Relaxed surfaces of GeFe3Co4 (P4/mmm)

Miller indices refer to the conventional cell with roughly a = 4.0 Å, c = 5.7 Å. A slab's termination, or an adsorbate's site, needn't be the most stable one. Unless it was free, the lattice is the bulk crystal's, which may come from another functional.

A (100) slab (12 Co, 9 Fe and 3 Ge atoms, net moment 46.3 μB), relaxed in r2SCAN with the first 8 atoms held:
24
Lattice="4.0287 0 0 0 5.6912 0 0 0 24.2117" pbc="T T F"
Fe 2.014 0 11.099
Co 0 1.447 11.099
Fe 2.014 2.846 11.099
Co 0 4.244 11.099
Ge 0 0 13.113
Co 2.014 1.447 13.113
Fe 0 2.846 13.113
Co 2.014 4.244 13.113
Fe 2.014 0 7.078
Fe 2.014 2.846 7.055
Co 0 1.448 7.156
Co 0 4.243 7.156
Ge 0 0 9.092
Co 2.014 1.449 9.095
Fe 0 2.846 9.071
Co 2.014 4.242 9.095
Fe 2.014 0 15.124
Co 0 1.445 15.121
Co 0 4.246 15.121
Fe 2.014 2.846 15.151
Co 2.014 1.421 17.045
Co 2.014 4.27 17.045
Fe 0 2.846 17.095
Ge 0 0 17.267

A (112) slab (24 Co, 18 Fe and 6 Ge atoms, net moment 92.6 μB), relaxed in r2SCAN:
48
Lattice="5.6974 0 0 0 8.053 0 0 0 24.2404" pbc="T T F"
Ge 0 4.007 6.964
Fe 2.849 4.006 7.121
Fe 0 8.046 7.105
Fe 2.849 8.043 7.108
Co 1.396 1.974 7.184
Co 4.301 1.974 7.184
Co 1.425 6.042 7.177
Co 4.272 6.042 7.177
Fe 0 2.004 9.105
Ge 2.849 2.002 9.109
Co 1.418 4.03 9.13
Co 4.279 4.03 9.13
Fe 0 6.022 9.096
Fe 2.849 6.026 9.077
Co 1.427 8.021 9.1
Co 4.27 8.021 9.1
Co 1.429 2.016 11.142
Co 4.268 2.016 11.142
Fe 0 4.014 11.11
Fe 2.849 4.02 11.11
Co 1.427 6.012 11.104
Co 4.271 6.012 11.104
Ge 0 8.042 11.114
Fe 2.849 8.036 11.114
Co 1.422 0.008 13.136
Co 4.275 0.008 13.136
Fe 0 2 13.13
Fe 2.849 2.006 13.131
Co 1.419 4.004 13.099
Co 4.278 4.004 13.099
Fe 0 6.037 13.127
Ge 2.849 6.031 13.127
Co 1.43 1.99 15.11
Co 4.267 1.99 15.11
Ge 0 4.018 15.131
Fe 2.849 4.016 15.135
Co 1.421 6.052 15.14
Co 4.276 6.052 15.14
Fe 2.849 8.051 15.144
Fe 0 8.047 15.164
Fe 0 2.014 17.119
Co 1.453 4.046 17.056
Co 4.245 4.046 17.056
Fe 0 6.03 17.133
Fe 2.849 6.027 17.135
Co 1.423 8.031 17.063
Co 4.274 8.031 17.063
Ge 2.849 2.013 17.276

A (001) slab (8 Co, 6 Fe and 2 Ge atoms, net moment 31.6 μB), relaxed in r2SCAN with the first 8 atoms held:
16
Lattice="4.0287 0 0 0 4.0287 0 0 0 24.0755" pbc="T T F"
Fe 0 0 9.916
Fe 2.014 2.014 9.916
Co 2.014 0 11.314
Co 0 2.014 11.314
Ge 0 0 12.761
Fe 2.014 2.014 12.761
Co 2.014 0 14.208
Co 0 2.014 14.208
Ge 0 0 7.019
Fe 2.014 2.014 7.153
Co 2.014 0 8.504
Co 0 2.014 8.504
Fe 0 0 15.663
Fe 2.014 2.014 15.675
Co 2.014 0 16.941
Co 0 2.014 16.941

A (113) slab (28 Co, 21 Fe and 7 Ge atoms, net moment 109 μB), relaxed in r2SCAN with the first 20 atoms held:
56
Lattice="5.6974 0 0 2.8487 10.2677 0 0 0 24.778" pbc="T T F"
Fe 2.849 7.103 10.603
Fe 5.697 7.103 10.603
Co 4.273 9.064 10.977
Co 7.122 9.064 10.977
Ge 2.849 0.783 11.392
Fe 5.697 0.783 11.392
Co 1.424 2.771 11.807
Co 4.273 2.771 11.807
Fe 2.849 4.732 12.182
Fe 5.697 4.732 12.182
Co 4.273 6.693 12.556
Co 7.122 6.693 12.556
Ge 2.849 8.68 12.971
Fe 5.697 8.68 12.971
Co 1.424 0.4 13.386
Co 4.273 0.4 13.386
Fe 2.849 2.361 13.761
Fe 5.697 2.361 13.761
Co 1.424 4.322 14.135
Co 4.273 4.322 14.135
Co 4.262 9.901 7.179
Co 7.132 9.901 7.178
Fe 2.849 1.543 7.494
Fe 5.697 1.568 7.523
Co 1.457 3.493 7.908
Co 4.24 3.493 7.908
Ge 2.849 5.53 8.135
Fe 5.697 5.494 8.289
Co 4.279 7.502 8.682
Co 7.116 7.502 8.683
Fe 5.697 9.438 8.993
Fe 2.849 9.452 8.993
Co 1.422 1.166 9.439
Co 4.275 1.166 9.439
Fe 2.848 3.15 9.815
Ge 5.697 3.156 9.816
Co 1.43 5.14 10.238
Co 4.267 5.14 10.238
Fe 2.849 6.317 14.545
Ge 5.698 6.304 14.532
Co 4.272 8.299 14.95
Co 7.123 8.299 14.95
Fe 2.849 10.259 15.334
Fe 5.698 10.255 15.339
Co 1.435 1.979 15.697
Co 4.263 1.979 15.697
Fe 5.698 3.933 16.184
Ge 2.849 3.992 16.246
Co 4.262 5.969 16.426
Co 7.133 5.969 16.427
Fe 2.849 7.881 16.934
Fe 5.698 7.881 16.893
Co 4.286 9.845 17.197
Co 7.109 9.845 17.197
Fe 2.849 1.526 17.586
Ge 5.697 1.501 17.674
